Relaxed surfaces of NiCo2Sn6 (Immm)

Miller indices refer to the conventional cell with roughly a = 4.4 Å, b = 13.1 Å, c = 6.2 Å. A slab's termination, or an adsorbate's site, needn't be the most stable one. Unless it was free, the lattice is the bulk crystal's, which may come from another functional.

A (031) slab (6 Co, 3 Ni and 18 Sn atoms), relaxed in r2SCAN:
27
Lattice="4.3546 0 0 2.1773 11.3195 0 0 0 23.1957" pbc="T T F"
Sn 4.355 2.573 7.123
Sn 4.356 10.013 7.088
Sn 2.178 6.275 7.153
Ni 0.003 0.003 8.043
Co 2.18 3.764 8.1
Co 4.358 7.55 8.092
Sn 2.18 1.244 8.88
Sn 4.356 5.042 8.891
Sn 2.18 8.809 8.897
Sn 2.177 3.749 10.693
Sn 4.355 7.569 10.687
Sn 2.177 11.317 10.71
Co 2.177 1.251 11.595
Ni 4.355 5.029 11.598
Co 2.178 8.807 11.6
Sn 4.354 2.49 12.509
Sn 2.177 6.31 12.503
Sn 4.355 10.061 12.486
Sn 2.175 1.249 14.299
Sn 4.353 5.017 14.305
Sn 2.175 8.815 14.315
Co 4.351 2.509 15.104
Co 2.175 6.295 15.096
Ni 4.351 10.056 15.153
Sn 2.177 3.783 16.042
Sn 4.354 0.046 16.107
Sn 4.354 7.486 16.072

A (031) slab with H added as an adsorbate (12 Co, 1 H, 6 Ni and 36 Sn atoms), relaxed in r2SCAN with the first 30 atoms held:
55
Lattice="8.7093 0 0 2.1773 11.3195 0 0 0 23.1957" pbc="T T F"
Sn 4.356 10.013 5.838
Sn 8.71 10.013 5.838
Sn 4.355 2.573 5.873
Sn 8.71 2.573 5.873
Sn 2.178 6.275 5.903
Sn 6.532 6.275 5.903
Ni 0.003 0.003 6.793
Ni 4.358 0.003 6.793
Co 2.18 3.764 6.85
Co 6.535 3.764 6.85
Co 4.358 7.55 6.842
Co 8.713 7.55 6.842
Sn 2.18 1.244 7.63
Sn 6.534 1.244 7.63
Sn 4.356 5.042 7.641
Sn 8.711 5.042 7.641
Sn 2.18 8.809 7.647
Sn 6.535 8.809 7.647
Sn 2.177 3.749 9.443
Sn 6.532 3.749 9.443
Sn 4.355 7.569 9.437
Sn 8.71 7.569 9.437
Sn 2.177 11.317 9.46
Sn 6.532 11.317 9.46
Co 2.177 1.251 10.345
Co 6.532 1.251 10.345
Ni 4.355 5.029 10.348
Ni 8.709 5.029 10.348
Co 2.178 8.807 10.35
Co 6.532 8.807 10.35
Sn 4.354 10.073 11.237
Sn 8.707 10.074 11.231
Sn 4.352 2.499 11.254
Sn 8.709 2.488 11.268
Sn 2.183 6.315 11.257
Sn 6.516 6.317 11.257
Sn 8.692 5.041 13.001
Sn 6.538 8.811 13.047
Sn 2.195 1.272 13.055
Sn 6.519 1.269 13.054
Sn 4.348 5.004 13.06
Sn 2.173 8.807 13.056
Co 8.719 2.518 13.877
Co 2.181 6.29 13.867
Co 6.519 6.297 13.868
Ni 4.354 10.062 13.91
Ni 8.713 10.059 13.907
Co 4.364 2.511 13.969
Sn 8.708 0.046 14.821
Sn 2.1 3.828 14.813
Sn 6.569 3.799 14.79
Sn 4.354 7.498 14.797
Sn 8.705 7.48 14.813
Sn 4.362 0.013 14.85
H 3.962 2.862 15.392

A (031) slab with H added as an adsorbate (12 Co, 1 H, 6 Ni and 36 Sn atoms), relaxed in r2SCAN with the first 30 atoms held:
55
Lattice="8.7093 0 0 2.1773 11.3195 0 0 0 23.1957" pbc="T T F"
Sn 4.356 10.013 5.838
Sn 8.71 10.013 5.838
Sn 4.355 2.573 5.873
Sn 8.71 2.573 5.873
Sn 2.178 6.275 5.903
Sn 6.532 6.275 5.903
Ni 0.003 0.003 6.793
Ni 4.358 0.003 6.793
Co 2.18 3.764 6.85
Co 6.535 3.764 6.85
Co 4.358 7.55 6.842
Co 8.713 7.55 6.842
Sn 2.18 1.244 7.63
Sn 6.534 1.244 7.63
Sn 4.356 5.042 7.641
Sn 8.711 5.042 7.641
Sn 2.18 8.809 7.647
Sn 6.535 8.809 7.647
Sn 2.177 3.749 9.443
Sn 6.532 3.749 9.443
Sn 4.355 7.569 9.437
Sn 8.71 7.569 9.437
Sn 2.177 11.317 9.46
Sn 6.532 11.317 9.46
Co 2.177 1.251 10.345
Co 6.532 1.251 10.345
Ni 4.355 5.029 10.348
Ni 8.709 5.029 10.348
Co 2.178 8.807 10.35
Co 6.532 8.807 10.35
Sn 4.352 10.072 11.242
Sn 8.709 10.066 11.238
Sn 4.343 2.487 11.253
Sn 8.717 2.494 11.257
Sn 2.174 6.324 11.261
Sn 6.533 6.324 11.258
Sn 6.533 1.28 13.016
Sn 4.36 4.996 13.01
Sn 8.703 5.023 13.045
Sn 2.176 1.242 13.062
Sn 2.187 8.826 13.06
Sn 6.522 8.826 13.059
Co 4.352 2.518 13.861
Co 8.71 2.522 13.861
Co 2.186 6.319 13.871
Co 6.521 6.324 13.87
Ni 8.708 10.065 13.918
Ni 4.355 10.064 14.016
Sn 4.401 0.081 14.845
Sn 8.658 0.085 14.845
Sn 2.175 3.804 14.77
Sn 6.528 3.795 14.787
Sn 8.708 7.487 14.786
Sn 4.353 7.408 14.854
H 4.365 9.414 15.416

A (031) slab with O added as an adsorbate (12 Co, 6 Ni, 1 O and 36 Sn atoms), relaxed in r2SCAN with the first 30 atoms held:
55
Lattice="8.7093 0 0 2.1773 11.3195 0 0 0 23.1957" pbc="T T F"
Sn 4.356 10.013 5.838
Sn 8.71 10.013 5.838
Sn 4.355 2.573 5.873
Sn 8.71 2.573 5.873
Sn 2.178 6.275 5.903
Sn 6.532 6.275 5.903
Ni 0.003 0.003 6.793
Ni 4.358 0.003 6.793
Co 2.18 3.764 6.85
Co 6.535 3.764 6.85
Co 4.358 7.55 6.842
Co 8.713 7.55 6.842
Sn 2.18 1.244 7.63
Sn 6.534 1.244 7.63
Sn 4.356 5.042 7.641
Sn 8.711 5.042 7.641
Sn 2.18 8.809 7.647
Sn 6.535 8.809 7.647
Sn 2.177 3.749 9.443
Sn 6.532 3.749 9.443
Sn 4.355 7.569 9.437
Sn 8.71 7.569 9.437
Sn 2.177 11.317 9.46
Sn 6.532 11.317 9.46
Co 2.177 1.251 10.345
Co 6.532 1.251 10.345
Ni 4.355 5.029 10.348
Ni 8.709 5.029 10.348
Co 2.178 8.807 10.35
Co 6.532 8.807 10.35
Sn 4.338 10.048 11.215
Sn 8.725 10.073 11.23
Sn 4.362 2.5 11.262
Sn 8.7 2.503 11.259
Sn 2.174 6.331 11.3
Sn 6.532 6.305 11.259
Sn 2.174 1.197 12.973
Sn 6.533 1.275 13.05
Sn 6.536 8.847 12.999
Sn 4.333 5.024 13.082
Sn 8.73 5.029 13.083
Sn 2.172 8.812 13.091
Co 6.531 6.29 13.849
Co 4.335 2.526 13.871
Co 8.727 2.536 13.864
Ni 4.354 10.061 13.889
Ni 8.707 10.086 13.893
Co 2.177 6.355 14.029
Sn 4.349 0.055 14.832
Sn 8.71 0.082 14.846
Sn 6.529 3.787 14.806
Sn 4.486 7.587 14.856
Sn 8.572 7.593 14.862
Sn 2.178 3.506 14.962
O 2.167 5.451 15.552

A (101) slab with H added as an adsorbate (6 Co, 1 H, 3 Ni and 18 Sn atoms), relaxed in r2SCAN with the first 15 atoms held:
28
Lattice="7.5442 0 0 -3.7721 6.5374 0 0 0 23.1763" pbc="T T F"
Sn 0.029 0 5.862
Sn 3.761 2.22 5.865
Sn -0.011 4.317 5.865
Ni 5.027 0 6.808
Co 1.264 2.179 6.824
Co -2.508 4.358 6.824
Sn 2.513 0 7.625
Sn -1.252 2.175 7.639
Sn 2.52 4.362 7.639
Sn 1.257 2.202 9.423
Sn 5.029 4.336 9.423
Sn 5.036 0 9.456
Ni 2.517 0 10.338
Co 6.289 2.169 10.338
Co 2.517 4.368 10.338
Sn 7.539 0 11.201
Sn 3.778 2.205 11.204
Sn 0.005 4.333 11.234
Sn 2.536 0.029 13.012
Sn 6.263 2.175 13.026
Sn 2.519 4.34 13.025
Co -0.007 4.346 13.883
Ni 3.768 6.524 13.896
Co 3.769 2.171 13.984
Sn 1.235 2.196 14.78
Sn -2.469 4.387 14.797
Sn 1.234 6.497 14.777
H 3.975 2.611 15.419

A (101) slab with H added as an adsorbate (6 Co, 1 H, 3 Ni and 18 Sn atoms), relaxed in r2SCAN with the first 15 atoms held:
28
Lattice="7.5442 0 0 -3.7721 6.5374 0 0 0 23.1763" pbc="T T F"
Sn 0.029 0 5.862
Sn 3.761 2.22 5.865
Sn -0.011 4.317 5.865
Ni 5.027 0 6.808
Co 1.264 2.179 6.824
Co -2.508 4.358 6.824
Sn 2.513 0 7.625
Sn -1.252 2.175 7.639
Sn 2.52 4.362 7.639
Sn 1.257 2.202 9.423
Sn 5.029 4.336 9.423
Sn 5.036 0 9.456
Ni 2.517 0 10.338
Co 6.289 2.169 10.338
Co 2.517 4.368 10.338
Sn 7.54 0 11.185
Sn 3.778 2.206 11.231
Sn 0.005 4.332 11.231
Sn 2.484 0 13.006
Sn -1.248 2.163 13.017
Sn 2.524 4.375 13.017
Co 3.789 2.174 13.884
Co 0.017 4.363 13.884
Ni 0.014 0 13.98
Sn 4.909 0 14.824
Sn 1.31 2.247 14.768
Sn -2.462 4.29 14.768
H 6.916 0 15.378

A (101) slab with O added as an adsorbate (6 Co, 3 Ni, 1 O and 18 Sn atoms), relaxed in r2SCAN with the first 15 atoms held:
28
Lattice="7.5442 0 0 -3.7721 6.5374 0 0 0 23.1763" pbc="T T F"
Sn 0.029 0 5.862
Sn 3.761 2.22 5.865
Sn -0.011 4.317 5.865
Ni 5.027 0 6.808
Co 1.264 2.179 6.824
Co -2.508 4.358 6.824
Sn 2.513 0 7.625
Sn -1.252 2.175 7.639
Sn 2.52 4.362 7.639
Sn 1.257 2.202 9.423
Sn 5.029 4.336 9.423
Sn 5.036 0 9.456
Ni 2.517 0 10.338
Co 6.289 2.169 10.338
Co 2.517 4.368 10.338
Sn 3.777 2.198 11.232
Sn 0.002 4.339 11.235
Sn 3.771 6.528 11.204
Sn -1.259 2.198 13.018
Sn 2.481 4.352 13.025
Sn -1.21 6.452 12.992
Ni -0.001 0.016 13.872
Co 3.751 2.18 13.852
Co -0.018 4.351 14.012
Sn 5.057 0.141 14.847
Sn 4.882 4.34 14.859
Sn 1.418 1.938 14.989
O 0.379 3.6 15.54

A (101) slab with O added as an adsorbate (6 Co, 3 Ni, 1 O and 18 Sn atoms), relaxed in r2SCAN with the first 15 atoms held:
28
Lattice="7.5442 0 0 -3.7721 6.5374 0 0 0 23.1763" pbc="T T F"
Sn 0.029 0 5.862
Sn 3.761 2.22 5.865
Sn -0.011 4.317 5.865
Ni 5.027 0 6.808
Co 1.264 2.179 6.824
Co -2.508 4.358 6.824
Sn 2.513 0 7.625
Sn -1.252 2.175 7.639
Sn 2.52 4.362 7.639
Sn 1.257 2.202 9.423
Sn 5.029 4.336 9.423
Sn 5.036 0 9.456
Ni 2.517 0 10.338
Co 6.289 2.169 10.338
Co 2.517 4.368 10.338
Sn 0.016 0 11.24
Sn 3.767 2.2 11.239
Sn -0.005 4.338 11.239
Sn 2.474 0 12.999
Sn 6.281 2.188 13.014
Sn 2.509 4.35 13.014
Co 3.777 2.172 13.887
Co 0.005 4.365 13.887
Ni 0.067 0 13.955
Sn 1.349 2.338 14.882
Sn -2.423 4.2 14.882
Sn 4.763 0 15.001
O 6.712 0 15.513

A (101) slab (6 Co, 3 Ni and 18 Sn atoms), relaxed in r2SCAN with the first 15 atoms held:
27
Lattice="7.5442 0 0 -3.7721 6.5374 0 0 0 23.1763" pbc="T T F"
Sn 0.029 0 5.862
Sn 3.761 2.22 5.865
Sn -0.011 4.317 5.865
Ni 5.027 0 6.808
Co 1.264 2.179 6.824
Co -2.508 4.358 6.824
Sn 2.513 0 7.625
Sn -1.252 2.175 7.639
Sn 2.52 4.362 7.639
Sn 1.257 2.202 9.423
Sn 5.029 4.336 9.423
Sn 5.036 0 9.456
Ni 2.517 0 10.338
Co 6.289 2.169 10.338
Co 2.517 4.368 10.338
Sn 0 0 11.196
Sn 3.775 2.201 11.227
Sn 0.003 4.336 11.228
Sn 6.283 2.177 13.031
Sn 2.512 4.359 13.032
Sn -1.249 6.536 13.047
Co 3.768 2.176 13.846
Co -0.004 4.359 13.847
Ni 0.008 -0.001 13.858
Sn 1.269 2.219 14.793
Sn 5.042 4.316 14.794
Sn 1.237 6.537 14.799
